Relaxed structures from a DFT study of CF3 adsorbed on bare cubic TaN(100), distorted

They can include metastable forms and reference structures, such as a clean host or a free molecule. Learned potentials proposed many of the starting structures, and made any amorphous part.

A slab (1 C, 3 F, 48 N and 48 Ta atoms), relaxed in r2SCAN+rVV10 with the first 32 atoms held:
100
Lattice="12.4087 0 0 0 12.4087 0 0 0 22" pbc="T T F"
N 0 0 5
N 3.102 0 5
N 6.204 0 5
N 9.306 0 5
Ta 1.551 1.551 5
Ta 4.653 1.551 5
Ta 7.755 1.551 5
Ta 10.858 1.551 5
N 0 3.102 5
N 3.102 3.102 5
N 6.204 3.102 5
N 9.306 3.102 5
Ta 1.551 4.653 5
Ta 4.653 4.653 5
Ta 7.755 4.653 5
Ta 10.858 4.653 5
N 0 6.204 5
N 3.102 6.204 5
N 6.204 6.204 5
N 9.306 6.204 5
Ta 1.551 7.755 5
Ta 4.653 7.755 5
Ta 7.755 7.755 5
Ta 10.858 7.755 5
N 0 9.306 5
N 3.102 9.306 5
N 6.204 9.306 5
N 9.306 9.306 5
Ta 1.551 10.858 5
Ta 4.653 10.858 5
Ta 7.755 10.858 5
Ta 10.858 10.858 5
Ta 9.19 0.092 7.119
N 4.593 1.371 7.11
N 10.926 1.382 7.139
N 1.592 1.733 7.108
N 7.677 1.718 7.147
Ta 9.412 3.014 7.125
N 1.603 4.473 7.112
N 7.769 4.467 7.131
N 10.797 4.771 7.129
N 4.637 4.87 7.095
Ta 2.896 6.215 7.137
Ta 9.141 6.21 7.111
N 4.652 7.576 7.08
N 10.844 7.556 7.129
N 1.55 7.925 7.136
N 7.76 7.958 7.106
Ta 9.474 9.302 7.116
N 1.562 10.637 7.095
N 7.81 10.748 7.134
N 4.578 11.036 7.115
N 10.837 11.039 7.117
Ta 6.265 0.006 7.239
Ta 3.304 3.115 7.156
Ta 6.037 3.115 7.225
Ta 12.333 3.099 7.238
Ta 0.148 6.182 7.187
Ta 3.306 9.282 7.166
Ta 6.037 9.334 7.18
Ta 0.157 12.394 7.205
Ta 2.878 12.396 7.153
Ta 6.319 6.233 7.255
Ta 12.298 9.278 7.264
Ta 4.765 1.472 9.239
Ta 1.434 1.641 9.236
Ta 10.972 1.655 9.244
Ta 10.96 4.524 9.23
Ta 1.412 4.572 9.221
Ta 4.694 4.595 9.198
Ta 7.654 4.721 9.21
Ta 7.648 7.631 9.207
Ta 10.964 7.863 9.22
Ta 10.942 10.787 9.21
Ta 1.491 10.872 9.199
Ta 4.787 10.967 9.229
Ta 7.636 10.996 9.232
Ta 7.638 1.454 9.252
N 3.052 6.154 9.291
N 9.292 6.19 9.35
N 9.317 9.317 9.346
N 3.114 9.362 9.329
N 3.07 0.016 9.392
N 9.318 0.005 9.368
N 3.118 3.082 9.411
N 9.289 3.097 9.375
Ta 1.45 7.777 9.411
Ta 4.718 7.767 9.431
N 6.28 9.366 9.443
N 12.338 6.174 9.496
N 12.376 0.013 9.568
N 6.234 3.088 9.597
N 6.126 6.148 9.616
N 0.021 9.374 9.684
N 6.196 0.015 9.95
N 0.003 3.099 9.929
F 1.589 7.695 11.312
C 4.644 7.925 11.492
F 4.407 9.05 12.174
F 4.803 6.96 12.395

A slab (1 C, 3 F, 48 N and 48 Ta atoms), relaxed in r2SCAN+rVV10 with the first 32 atoms held:
100
Lattice="12.4087 0 0 0 12.4087 0 0 0 22" pbc="T T F"
N 0 0 5
N 3.102 0 5
N 6.204 0 5
N 9.306 0 5
Ta 1.551 1.551 5
Ta 4.653 1.551 5
Ta 7.755 1.551 5
Ta 10.858 1.551 5
N 0 3.102 5
N 3.102 3.102 5
N 6.204 3.102 5
N 9.306 3.102 5
Ta 1.551 4.653 5
Ta 4.653 4.653 5
Ta 7.755 4.653 5
Ta 10.858 4.653 5
N 0 6.204 5
N 3.102 6.204 5
N 6.204 6.204 5
N 9.306 6.204 5
Ta 1.551 7.755 5
Ta 4.653 7.755 5
Ta 7.755 7.755 5
Ta 10.858 7.755 5
N 0 9.306 5
N 3.102 9.306 5
N 6.204 9.306 5
N 9.306 9.306 5
Ta 1.551 10.858 5
Ta 4.653 10.858 5
Ta 7.755 10.858 5
Ta 10.858 10.858 5
Ta 9.122 0.003 7.111
N 4.612 1.372 7.098
N 10.835 1.367 7.095
N 1.581 1.725 7.104
N 7.764 1.74 7.143
Ta 3.312 3.105 7.14
Ta 9.458 3.111 7.126
N 1.575 4.451 7.113
N 7.777 4.499 7.144
N 4.609 4.842 7.117
N 10.861 4.822 7.137
Ta 2.909 6.21 7.144
Ta 9.169 6.224 7.113
N 4.61 7.581 7.108
N 10.883 7.58 7.124
N 7.742 7.927 7.143
N 1.567 7.956 7.113
Ta 3.305 9.315 7.149
Ta 9.448 9.272 7.127
N 1.571 10.664 7.124
N 7.771 10.677 7.141
N 4.615 11.049 7.096
N 10.813 11.017 7.115
Ta 0.161 12.397 7.146
Ta 6.287 0.008 7.222
Ta 6.064 3.114 7.196
Ta 0.151 6.201 7.237
Ta 6.282 6.21 7.233
Ta 6.051 9.313 7.193
Ta 2.87 12.407 7.16
Ta 12.315 3.059 7.269
Ta 12.304 9.324 7.273
Ta 7.631 1.446 9.237
Ta 4.775 1.505 9.211
Ta 10.936 1.658 9.193
Ta 10.947 4.596 9.223
Ta 1.479 4.708 9.216
Ta 4.772 4.741 9.226
Ta 7.633 4.775 9.246
Ta 1.466 7.72 9.217
Ta 4.77 7.672 9.228
Ta 7.63 7.651 9.244
Ta 10.923 7.807 9.219
Ta 10.957 10.751 9.203
Ta 4.766 10.937 9.212
Ta 7.624 10.972 9.235
N 3.107 0.021 9.348
N 9.285 0.001 9.341
N 3.171 3.142 9.293
N 3.133 9.303 9.31
N 9.306 3.113 9.367
N 3.079 6.21 9.44
N 9.305 6.207 9.387
N 9.298 9.304 9.366
Ta 1.462 10.826 9.405
N 12.32 12.392 9.421
Ta 1.494 1.585 9.486
N 6.245 3.122 9.546
N 6.229 9.302 9.54
N 12.355 6.208 9.645
N 0.031 3.147 9.651
N 0.013 9.24 9.674
N 6.177 0.009 9.893
N 6.19 6.212 9.935
F 1.6 10.861 11.303
C 1.61 1.58 11.541
F 2.617 1.074 12.259
F 0.752 2.104 12.425

A slab (1 C, 3 F, 48 N and 48 Ta atoms), relaxed in r2SCAN+rVV10 with the first 32 atoms held:
100
Lattice="12.4087 0 0 0 12.4087 0 0 0 22" pbc="T T F"
N 0 0 5
N 3.102 0 5
N 6.204 0 5
N 9.306 0 5
Ta 1.551 1.551 5
Ta 4.653 1.551 5
Ta 7.755 1.551 5
Ta 10.858 1.551 5
N 0 3.102 5
N 3.102 3.102 5
N 6.204 3.102 5
N 9.306 3.102 5
Ta 1.551 4.653 5
Ta 4.653 4.653 5
Ta 7.755 4.653 5
Ta 10.858 4.653 5
N 0 6.204 5
N 3.102 6.204 5
N 6.204 6.204 5
N 9.306 6.204 5
Ta 1.551 7.755 5
Ta 4.653 7.755 5
Ta 7.755 7.755 5
Ta 10.858 7.755 5
N 0 9.306 5
N 3.102 9.306 5
N 6.204 9.306 5
N 9.306 9.306 5
Ta 1.551 10.858 5
Ta 4.653 10.858 5
Ta 7.755 10.858 5
Ta 10.858 10.858 5
N 4.793 1.442 7.064
N 10.811 1.365 7.104
N 1.417 1.69 7.136
N 7.757 1.746 7.088
Ta 9.505 3.1 7.149
N 7.771 4.45 7.111
N 1.542 4.466 7.124
N 4.602 4.712 7.128
N 10.79 4.855 7.106
Ta 2.947 6.189 7.108
Ta 9.073 6.187 7.148
N 4.637 7.561 7.146
N 10.808 7.574 7.104
N 1.566 7.936 7.15
N 7.787 7.927 7.098
Ta 3.252 9.302 7.102
N 7.817 10.643 7.109
N 1.614 10.777 7.136
N 4.633 11.044 7.141
N 10.792 11.036 7.104
Ta 3.051 0.16 7.152
Ta 3.168 2.959 7.152
Ta 12.21 3.114 7.187
Ta 0.078 6.21 7.22
Ta 6.337 6.165 7.195
Ta 6.107 9.297 7.222
Ta 9.522 9.305 7.162
Ta 12.268 9.326 7.184
Ta 6.39 12.398 7.176
Ta 9.092 12.405 7.151
Ta 0.052 12.401 7.261
Ta 6.085 3.11 7.383
Ta 1.403 1.455 9.247
Ta 7.673 1.534 9.2
Ta 10.956 1.471 9.226
Ta 7.62 4.606 9.227
Ta 1.399 4.768 9.224
Ta 10.962 4.752 9.22
Ta 1.41 7.637 9.243
Ta 10.969 7.673 9.219
Ta 7.633 7.839 9.213
Ta 4.771 7.88 9.241
Ta 4.794 10.727 9.242
Ta 7.639 10.736 9.22
Ta 10.981 10.941 9.229
Ta 1.439 10.991 9.237
N 9.326 3.105 9.34
N 2.964 3.154 9.296
N 3.064 6.216 9.327
N 3.115 9.308 9.34
Ta 4.636 1.616 9.443
Ta 4.691 4.555 9.439
N 9.257 6.214 9.363
N 9.345 9.29 9.367
N 3.087 12.389 9.374
N 9.268 12.383 9.384
N 12.392 3.107 9.532
N 6.164 6.214 9.488
N 0.039 9.318 9.522
N 6.21 12.365 9.473
N 6.279 3.045 9.712
N 12.374 -0.001 9.925
N 12.373 6.215 9.929
N 6.224 9.292 9.94
F 4.519 4.663 11.332
C 4.419 1.685 11.506
F 3.284 1.384 12.158
F 5.287 2.066 12.427

A slab (1 C, 3 F, 48 N and 48 Ta atoms), relaxed in r2SCAN+rVV10 with the first 32 atoms held:
100
Lattice="12.4087 0 0 0 12.4087 0 0 0 22" pbc="T T F"
N 0 0 5
N 3.102 0 5
N 6.204 0 5
N 9.306 0 5
Ta 1.551 1.551 5
Ta 4.653 1.551 5
Ta 7.755 1.551 5
Ta 10.858 1.551 5
N 0 3.102 5
N 3.102 3.102 5
N 6.204 3.102 5
N 9.306 3.102 5
Ta 1.551 4.653 5
Ta 4.653 4.653 5
Ta 7.755 4.653 5
Ta 10.858 4.653 5
N 0 6.204 5
N 3.102 6.204 5
N 6.204 6.204 5
N 9.306 6.204 5
Ta 1.551 7.755 5
Ta 4.653 7.755 5
Ta 7.755 7.755 5
Ta 10.858 7.755 5
N 0 9.306 5
N 3.102 9.306 5
N 6.204 9.306 5
N 9.306 9.306 5
Ta 1.551 10.858 5
Ta 4.653 10.858 5
Ta 7.755 10.858 5
Ta 10.858 10.858 5
Ta 9.169 0.036 7.118
N 4.613 1.384 7.103
N 10.885 1.373 7.133
N 1.552 1.748 7.068
N 7.745 1.739 7.132
Ta 3.301 3.113 7.141
Ta 9.461 3.078 7.112
N 1.573 4.449 7.088
N 7.798 4.518 7.138
N 4.617 4.841 7.12
N 10.824 4.832 7.115
Ta 9.179 6.275 7.118
N 4.626 7.576 7.104
N 1.609 7.932 7.11
N 7.701 7.936 7.137
Ta 9.433 9.23 7.116
N 1.612 10.663 7.107
N 7.797 10.7 7.138
N 10.818 10.977 7.128
N 4.601 11.064 7.097
Ta 2.874 0.018 7.18
Ta 6.286 0.008 7.221
Ta 6.058 3.122 7.197
Ta 0.16 6.192 7.218
Ta 2.91 6.199 7.153
Ta 6.29 6.206 7.244
N 10.909 7.573 7.156
Ta 3.332 9.309 7.16
Ta 6.052 9.328 7.181
Ta 12.335 9.285 7.235
Ta 0.172 12.399 7.193
Ta 12.273 3.076 7.26
Ta 7.632 1.435 9.231
Ta 4.781 1.489 9.223
Ta 10.954 4.539 9.196
Ta 1.502 4.703 9.19
Ta 4.783 4.735 9.228
Ta 7.639 4.772 9.237
Ta 4.761 7.675 9.227
Ta 7.641 7.652 9.237
Ta 1.432 7.815 9.234
Ta 1.425 10.726 9.222
Ta 10.98 10.697 9.229
Ta 4.765 10.952 9.219
Ta 7.619 10.969 9.236
N 3.166 3.137 9.304
N 9.275 3.111 9.313
Ta 10.977 7.835 9.257
N 9.282 12.392 9.33
Ta 1.528 1.509 9.434
Ta 10.921 1.636 9.408
N 3.078 6.221 9.419
N 9.309 6.202 9.364
N 3.136 9.296 9.359
N 9.299 9.291 9.354
N 3.108 12.34 9.359
N 12.342 12.336 9.422
N 6.238 3.115 9.538
N 6.23 9.307 9.536
N 0.118 3.126 9.573
N 12.368 6.194 9.588
N 6.183 0 9.922
N 6.194 6.218 9.909
N 0.012 9.275 9.941
F 10.78 1.613 11.308
C 1.56 1.292 11.483
F 1.73 0.133 12.141
F 1.339 2.222 12.406

A slab (1 C, 3 F, 48 N and 48 Ta atoms), relaxed in r2SCAN+rVV10 with the first 32 atoms held:
100
Lattice="12.4087 0 0 0 12.4087 0 0 0 22" pbc="T T F"
N 0 0 5
N 3.102 0 5
N 6.204 0 5
N 9.306 0 5
Ta 1.551 1.551 5
Ta 4.653 1.551 5
Ta 7.755 1.551 5
Ta 10.858 1.551 5
N 0 3.102 5
N 3.102 3.102 5
N 6.204 3.102 5
N 9.306 3.102 5
Ta 1.551 4.653 5
Ta 4.653 4.653 5
Ta 7.755 4.653 5
Ta 10.858 4.653 5
N 0 6.204 5
N 3.102 6.204 5
N 6.204 6.204 5
N 9.306 6.204 5
Ta 1.551 7.755 5
Ta 4.653 7.755 5
Ta 7.755 7.755 5
Ta 10.858 7.755 5
N 0 9.306 5
N 3.102 9.306 5
N 6.204 9.306 5
N 9.306 9.306 5
Ta 1.551 10.858 5
Ta 4.653 10.858 5
Ta 7.755 10.858 5
Ta 10.858 10.858 5
N 4.639 4.836 7.041
N 4.64 7.572 7.041
Ta 2.891 0 7.146
Ta 9.129 0 7.114
N 4.612 1.357 7.122
N 10.819 1.389 7.128
N 1.586 1.731 7.115
Ta 9.461 3.144 7.114
N 1.594 4.465 7.107
N 7.746 4.505 7.137
N 10.891 4.837 7.129
Ta 2.897 6.205 7.146
Ta 9.191 6.207 7.122
N 10.895 7.572 7.129
N 1.592 7.942 7.107
N 7.741 7.904 7.136
Ta 9.46 9.261 7.115
N 1.588 10.677 7.114
N 10.817 11.018 7.127
N 4.61 11.052 7.122
Ta 0.13 -0.001 7.172
Ta 6.311 -0.001 7.23
N 7.786 1.742 7.15
Ta 3.288 3.103 7.186
Ta 6.075 3.112 7.213
Ta 12.321 3.1 7.23
Ta 0.174 6.203 7.191
Ta 3.287 9.303 7.186
Ta 6.073 9.298 7.213
Ta 12.321 9.31 7.231
N 7.787 10.666 7.15
Ta 6.328 6.203 7.315
Ta 4.653 4.573 9.134
Ta 4.652 7.835 9.133
Ta 7.637 1.46 9.23
Ta 1.433 1.626 9.227
Ta 4.743 1.56 9.227
Ta 10.976 1.671 9.227
Ta 1.463 4.55 9.228
Ta 10.997 4.559 9.232
Ta 1.462 7.859 9.228
Ta 10.996 7.85 9.232
Ta 10.975 10.738 9.227
Ta 1.432 10.783 9.227
Ta 4.743 10.85 9.226
Ta 7.636 10.947 9.229
N 3.068 0 9.331
N 9.285 -0.001 9.348
Ta 7.716 4.747 9.311
N 3.115 6.204 9.311
N 9.409 6.203 9.319
Ta 7.716 7.661 9.31
N 9.316 3.117 9.355
N 9.315 9.292 9.355
N 12.358 0 9.53
N 3.077 3.019 9.492
N 0.023 6.205 9.528
N 6.265 9.291 9.55
N 3.076 9.39 9.492
N 6.266 3.117 9.55
N 6.136 0 9.758
N 0.013 3.101 9.916
N 0.012 9.307 9.916
N 7.097 6.204 10.758
F 5.071 5.081 11.315
F 5.074 7.327 11.319
C 6.053 6.205 11.527
F 6.167 6.2 12.843

A slab (1 C, 3 F, 48 N and 48 Ta atoms), relaxed in r2SCAN+rVV10 with the first 32 atoms held:
100
Lattice="12.4087 0 0 0 12.4087 0 0 0 22" pbc="T T F"
N 0 0 5
N 3.102 0 5
N 6.204 0 5
N 9.306 0 5
Ta 1.551 1.551 5
Ta 4.653 1.551 5
Ta 7.755 1.551 5
Ta 10.858 1.551 5
N 0 3.102 5
N 3.102 3.102 5
N 6.204 3.102 5
N 9.306 3.102 5
Ta 1.551 4.653 5
Ta 4.653 4.653 5
Ta 7.755 4.653 5
Ta 10.858 4.653 5
N 0 6.204 5
N 3.102 6.204 5
N 6.204 6.204 5
N 9.306 6.204 5
Ta 1.551 7.755 5
Ta 4.653 7.755 5
Ta 7.755 7.755 5
Ta 10.858 7.755 5
N 0 9.306 5
N 3.102 9.306 5
N 6.204 9.306 5
N 9.306 9.306 5
Ta 1.551 10.858 5
Ta 4.653 10.858 5
Ta 7.755 10.858 5
Ta 10.858 10.858 5
Ta 9.142 0 7.12
N 4.636 1.358 7.131
N 10.829 1.384 7.144
N 1.599 1.733 7.1
N 7.772 1.742 7.137
Ta 3.33 3.102 7.137
Ta 9.447 3.132 7.129
N 1.608 4.467 7.103
N 7.763 4.525 7.069
N 10.875 4.827 7.12
N 4.658 4.861 7.104
Ta 2.91 6.212 7.147
Ta 9.175 6.236 7.11
N 4.665 7.555 7.117
N 10.904 7.593 7.118
N 1.593 7.942 7.107
N 7.72 7.908 7.074
Ta 3.305 9.305 7.133
Ta 9.421 9.251 7.138
N 1.608 10.68 7.111
N 7.76 10.678 7.123
N 10.813 11.007 7.149
N 4.63 11.063 7.104
Ta 2.899 0.006 7.154
Ta 6.066 3.117 7.208
Ta 12.327 3.098 7.225
Ta 0.17 6.202 7.189
Ta 6.062 9.298 7.244
Ta 12.331 9.317 7.233
Ta 0.131 12.402 7.184
Ta 6.313 0.024 7.261
Ta 6.388 6.209 7.358
Ta 7.631 1.468 9.235
Ta 1.424 1.633 9.215
Ta 10.977 1.667 9.238
Ta 1.429 4.589 9.212
Ta 4.71 4.56 9.2
Ta 10.98 4.556 9.222
Ta 1.433 7.841 9.221
Ta 4.695 7.798 9.212
Ta 10.97 7.868 9.226
Ta 1.43 10.772 9.228
Ta 4.733 10.832 9.2
Ta 10.986 10.757 9.244
Ta 7.69 10.927 9.222
N 3.045 6.206 9.327
N 9.436 6.209 9.256
N 3.065 12.401 9.314
N 9.3 0.004 9.355
Ta 4.727 1.498 9.406
N 3.097 3.099 9.362
N 9.332 3.121 9.372
N 3.121 9.319 9.435
N 9.315 9.307 9.393
N 6.3 3.147 9.527
Ta 7.707 4.866 9.494
N 12.403 6.218 9.527
Ta 7.687 7.591 9.491
N 12.379 12.406 9.539
N 5.976 6.194 9.585
N 6.262 9.278 9.596
N 6.184 12.335 9.684
N 0.019 3.107 9.898
N 0.013 9.312 9.921
F 4.574 1.586 11.306
C 7.854 6.231 11.273
F 9.027 6.242 12.025
F 6.848 6.231 12.222

A slab (48 N and 48 Ta atoms), relaxed in r2SCAN+rVV10 with the first 32 atoms held:
96
Lattice="12.4087 0 0 0 12.4087 0 0 0 22" pbc="T T F"
N 0 0 5
N 3.102 0 5
N 6.204 0 5
N 9.306 0 5
Ta 1.551 1.551 5
Ta 4.653 1.551 5
Ta 7.755 1.551 5
Ta 10.858 1.551 5
N 0 3.102 5
N 3.102 3.102 5
N 6.204 3.102 5
N 9.306 3.102 5
Ta 1.551 4.653 5
Ta 4.653 4.653 5
Ta 7.755 4.653 5
Ta 10.858 4.653 5
N 0 6.204 5
N 3.102 6.204 5
N 6.204 6.204 5
N 9.306 6.204 5
Ta 1.551 7.755 5
Ta 4.653 7.755 5
Ta 7.755 7.755 5
Ta 10.858 7.755 5
N 0 9.306 5
N 3.102 9.306 5
N 6.204 9.306 5
N 9.306 9.306 5
Ta 1.551 10.858 5
Ta 4.653 10.858 5
Ta 7.755 10.858 5
Ta 10.858 10.858 5
N 4.663 4.843 7.036
N 4.662 7.566 7.035
Ta 9.118 0 7.115
N 4.578 1.362 7.115
N 10.806 1.393 7.136
N 1.595 1.738 7.119
Ta 9.441 3.16 7.127
N 1.582 4.471 7.105
N 10.914 4.83 7.114
Ta 2.914 6.204 7.133
Ta 9.195 6.199 7.115
N 10.908 7.579 7.113
N 1.584 7.939 7.104
N 7.745 7.889 7.149
Ta 9.443 9.253 7.126
N 1.593 10.671 7.118
N 4.58 11.045 7.115
N 10.808 11.019 7.136
Ta 0.122 0.001 7.166
Ta 2.872 0 7.155
Ta 6.285 0 7.21
N 7.783 1.741 7.157
Ta 3.283 3.116 7.192
Ta 6.079 3.105 7.195
Ta 12.318 3.094 7.228
N 7.739 4.516 7.151
Ta 0.185 6.205 7.2
Ta 3.283 9.293 7.191
Ta 6.08 9.302 7.196
Ta 12.317 9.315 7.227
N 7.782 10.667 7.158
Ta 6.362 6.204 7.38
Ta 4.564 4.561 9.106
Ta 4.566 7.849 9.105
Ta 7.608 1.439 9.25
Ta 4.739 1.507 9.225
Ta 1.425 1.631 9.234
Ta 10.977 1.673 9.232
Ta 1.46 4.548 9.234
Ta 10.996 4.557 9.219
N 9.487 6.204 9.218
Ta 1.46 7.861 9.233
Ta 10.997 7.851 9.218
Ta 10.977 10.736 9.232
Ta 1.426 10.778 9.234
Ta 4.74 10.902 9.225
Ta 7.608 10.97 9.25
N 3.061 0 9.344
N 9.263 0 9.332
N 9.313 3.125 9.356
N 3.142 6.205 9.388
N 9.314 9.283 9.356
N 12.35 0 9.527
N 3.077 3 9.517
Ta 7.639 4.779 9.463
N 0.034 6.204 9.53
Ta 7.641 7.629 9.462
N 3.078 9.409 9.517
N 6.223 3.14 9.562
N 6.225 9.268 9.561
N 6.137 0 9.878
N 0.006 3.1 9.932
N 0.006 9.309 9.931
N 7.258 6.205 10.682

A slab (1 C, 3 F, 48 N and 48 Ta atoms), relaxed in rev-vdW-DF2 with the first 32 atoms held:
100
Lattice="12.4534 0 0 0 12.4534 0 0 0 22.0792" pbc="T T F"
N 0 0 5.018
N 3.113 0 5.018
N 6.226 0 5.018
N 9.339 0 5.018
Ta 1.557 1.557 5.018
Ta 4.67 1.557 5.018
Ta 7.783 1.557 5.018
Ta 10.897 1.557 5.018
N 0 3.113 5.018
N 3.113 3.113 5.018
N 6.226 3.113 5.018
N 9.339 3.113 5.018
Ta 1.557 4.67 5.018
Ta 4.67 4.67 5.018
Ta 7.783 4.67 5.018
Ta 10.897 4.67 5.018
N 0 6.226 5.018
N 3.113 6.226 5.018
N 6.226 6.226 5.018
N 9.339 6.226 5.018
Ta 1.557 7.783 5.018
Ta 4.67 7.783 5.018
Ta 7.783 7.783 5.018
Ta 10.897 7.783 5.018
N 0 9.339 5.018
N 3.113 9.339 5.018
N 6.226 9.339 5.018
N 9.339 9.339 5.018
Ta 1.557 10.897 5.018
Ta 4.67 10.897 5.018
Ta 7.783 10.897 5.018
Ta 10.897 10.897 5.018
N 1.582 4.476 7.138
N 4.64 4.824 7.132
N 10.91 4.842 7.144
N 4.664 7.606 7.096
N 10.907 7.6 7.14
Ta 6.361 0 7.247
N 4.655 1.364 7.157
N 10.855 1.389 7.15
N 1.583 1.713 7.154
N 7.807 1.742 7.161
Ta 3.291 3.1 7.155
Ta 9.485 3.138 7.167
N 7.766 4.503 7.163
Ta 0.137 6.223 7.243
Ta 2.949 6.221 7.165
Ta 9.187 6.223 7.154
N 7.767 7.922 7.16
N 1.558 7.96 7.16
Ta 3.249 9.344 7.207
Ta 6.121 9.315 7.248
Ta 9.486 9.315 7.168
N 1.561 10.721 7.171
N 7.799 10.709 7.162
N 4.676 11.065 7.155
N 10.861 11.062 7.15
Ta 0.112 12.448 7.24
Ta 2.961 12.431 7.167
Ta 9.164 12.451 7.172
Ta 6.096 3.131 7.265
Ta 12.337 3.103 7.251
Ta 6.321 6.19 7.333
Ta 12.335 9.343 7.259
Ta 1.524 4.723 9.246
Ta 4.568 7.902 9.177
Ta 1.452 1.51 9.257
Ta 7.706 1.506 9.261
Ta 4.767 1.635 9.263
Ta 10.988 1.61 9.254
Ta 11.003 4.625 9.252
Ta 7.835 4.703 9.332
Ta 7.754 7.733 9.334
Ta 1.502 7.827 9.274
Ta 10.976 7.839 9.252
Ta 1.452 10.918 9.28
Ta 4.695 10.854 9.269
Ta 7.675 10.898 9.268
Ta 10.949 10.855 9.259
N 3.091 0.014 9.417
N 3.104 3.083 9.392
N 9.368 3.104 9.443
Ta 4.674 4.616 9.38
N 9.457 6.232 9.354
N 3.1 6.265 9.421
N 9.327 9.325 9.442
N 9.311 12.439 9.426
N 6.31 3.129 9.611
N 0 6.245 9.626
N 6.208 9.298 9.626
N 3.042 9.428 9.57
N 6.172 12.445 9.639
N 0.064 3.128 9.67
N 0.006 9.35 9.734
N 12.392 12.449 9.671
N 7.322 6.205 10.842
F 4.715 4.838 11.297
C 7.079 6.169 12.066
F 7.08 5.085 12.832
F 6.796 7.228 12.827

A slab (1 C, 3 F, 48 N and 48 Ta atoms), relaxed in vdW-DF2 with the first 32 atoms held:
100
Lattice="12.7711 0 0 0 12.7711 0 0 0 22.6424" pbc="T T F"
N 0 0 5.146
N 3.193 0 5.146
N 6.385 0 5.146
N 9.578 0 5.146
Ta 1.596 1.596 5.146
Ta 4.789 1.596 5.146
Ta 7.981 1.596 5.146
Ta 11.175 1.596 5.146
N 0 3.193 5.146
N 3.193 3.193 5.146
N 6.385 3.193 5.146
N 9.578 3.193 5.146
Ta 1.596 4.789 5.146
Ta 4.789 4.789 5.146
Ta 7.981 4.789 5.146
Ta 11.175 4.789 5.146
N 0 6.385 5.146
N 3.193 6.385 5.146
N 6.385 6.385 5.146
N 9.578 6.385 5.146
Ta 1.596 7.981 5.146
Ta 4.789 7.981 5.146
Ta 7.981 7.981 5.146
Ta 11.175 7.981 5.146
N 0 9.578 5.146
N 3.193 9.578 5.146
N 6.385 9.578 5.146
N 9.578 9.578 5.146
Ta 1.596 11.175 5.146
Ta 4.789 11.175 5.146
Ta 7.981 11.175 5.146
Ta 11.175 11.175 5.146
N 4.738 1.44 7.316
N 1.651 1.761 7.317
Ta 9.742 3.221 7.317
N 1.657 4.573 7.324
N 8.01 4.76 7.34
N 4.851 4.996 7.301
N 11.193 4.982 7.335
Ta 3.047 6.347 7.346
N 4.809 7.781 7.338
N 1.697 8.135 7.323
N 7.819 8.058 7.255
Ta 9.622 9.384 7.33
N 1.688 10.988 7.321
N 11.106 11.22 7.339
N 4.722 11.402 7.323
Ta 9.399 12.768 7.32
N 11.131 1.399 7.364
N 8.028 1.806 7.392
Ta 3.446 3.237 7.363
Ta 6.25 3.23 7.403
Ta 12.702 3.174 7.448
Ta 0.212 6.362 7.392
Ta 9.508 6.535 7.405
N 11.324 7.847 7.381
Ta 3.459 9.572 7.353
Ta 6.213 9.573 7.378
N 8.026 10.967 7.384
Ta 0.143 12.729 7.387
Ta 2.951 12.765 7.36
Ta 6.476 0.012 7.462
Ta 12.763 9.576 7.491
Ta 6.482 6.383 7.849
Ta 4.965 1.525 9.522
Ta 1.454 1.692 9.514
Ta 11.327 1.747 9.534
Ta 1.432 4.652 9.52
Ta 11.34 4.695 9.518
Ta 1.504 8.059 9.529
Ta 11.295 11.002 9.512
Ta 1.435 11.056 9.535
Ta 7.795 11.23 9.54
Ta 4.894 11.312 9.506
N 3.182 0.019 9.568
Ta 7.877 1.339 9.564
N 3.17 3.113 9.601
N 9.623 3.191 9.606
N 3.149 6.355 9.567
N 9.864 6.395 9.57
Ta 11.421 8.066 9.552
N 9.61 9.543 9.632
N 3.184 9.633 9.59
N 9.54 12.696 9.584
Ta 7.905 4.602 9.745
Ta 4.624 4.828 9.66
Ta 4.883 8.177 9.669
N 6.472 3.099 9.783
N 0.056 6.376 9.819
Ta 8.249 7.817 9.768
N 6.43 9.59 9.759
N 12.701 12.754 9.758
N 0.004 3.173 10.27
N 0.064 9.585 10.276
N 6.358 12.749 10.276
N 7.742 5.769 11.341
F 4.731 4.802 11.585
F 4.857 7.958 11.591
C 8.044 6.95 11.737
F 8.155 7.225 13.084
